Relaxed point defects in Zr8O2N3 (C2/m)

Each is one defect in a periodic cell, named by the atoms that it adds and removes. Nearby atoms may have rearranged, and its site needn't be the most stable one. Unless it was free, the lattice is the bulk crystal's, which may come from another functional.

One N vacancy (N17O12Zr48), relaxed in r2SCAN:
77
Lattice="-1.9015 9.7057 -5.31 0 19.4113 0 15.0508 -19.4113 10.6763" pbc="T T T"
Zr -0.023 9.693 -3.964
N 1.872 9.695 -2.631
Zr 0.973 11.317 -1.368
Zr 0.991 4.813 -1.309
Zr 0.969 8.08 -1.329
Zr 3.732 9.706 -1.304
Zr 0.96 14.567 -1.323
Zr 3.719 16.181 -1.311
Zr 0.988 17.818 -1.319
Zr 3.72 19.428 -1.253
Zr 0.942 21.033 -1.325
Zr 3.735 6.473 -1.23
Zr 3.724 12.938 -1.224
N 2.81 4.877 0.024
O 0.006 6.455 -0.003
N 2.812 8.089 0.012
O 0.007 9.718 -0.007
O 5.627 9.717 0.042
N 2.812 11.323 0.014
O -0.003 12.93 -0.013
O 5.617 12.929 0.035
N 2.812 14.558 0.016
O 5.618 16.191 0.031
N 2.814 17.77 0.004
Zr 4.633 -1.578 1.337
Zr 1.904 3.219 1.281
Zr 4.635 4.829 1.347
Zr 1.904 6.466 1.339
Zr 1.9 9.708 1.252
Zr 1.892 12.941 1.332
Zr 1.889 16.174 1.258
Zr 4.682 1.614 1.353
Zr 4.663 8.079 1.351
Zr 4.651 11.329 1.396
Zr 4.655 14.567 1.357
N 3.763 6.47 2.669
N 9.382 9.709 2.695
N 3.752 12.952 2.659
Zr 5.647 -6.458 3.992
Zr 8.501 -4.853 4
Zr 11.252 -3.241 4.034
Zr 8.489 -1.621 4.016
Zr 8.501 1.619 4.013
Zr 11.241 3.241 4.038
Zr 8.484 4.858 4.008
Zr 8.482 8.089 3.996
Zr 11.232 9.706 4.033
Zr 8.46 11.322 4.025
Zr 11.242 -6.484 4.091
Zr 11.259 -0.007 4.104
Zr 11.247 6.477 4.117
N 10.345 -4.858 5.348
O 7.528 -3.26 5.34
N 10.34 -1.627 5.349
O 7.557 9.676 5.332
N 10.337 -8.088 5.352
O 7.547 -6.451 5.35
O 13.117 -6.441 5.372
N 10.337 1.618 5.352
N 10.335 4.863 5.355
N 10.329 8.093 5.357
O 13.128 9.686 5.354
Zr 9.433 -9.692 6.614
Zr 9.428 -3.242 6.587
Zr 9.416 3.242 6.6
Zr 12.173 -11.323 6.704
Zr 12.215 -8.087 6.68
Zr 9.443 -6.471 6.672
Zr 12.193 -4.854 6.708
Zr 12.19 -1.623 6.696
Zr 9.434 -0.006 6.667
Zr 12.174 1.616 6.692
Zr 12.186 4.856 6.688
Zr 9.423 6.477 6.67
N 11.288 -12.941 8.007
N 11.292 -6.473 8.009
O 15.048 -3.21 10.675
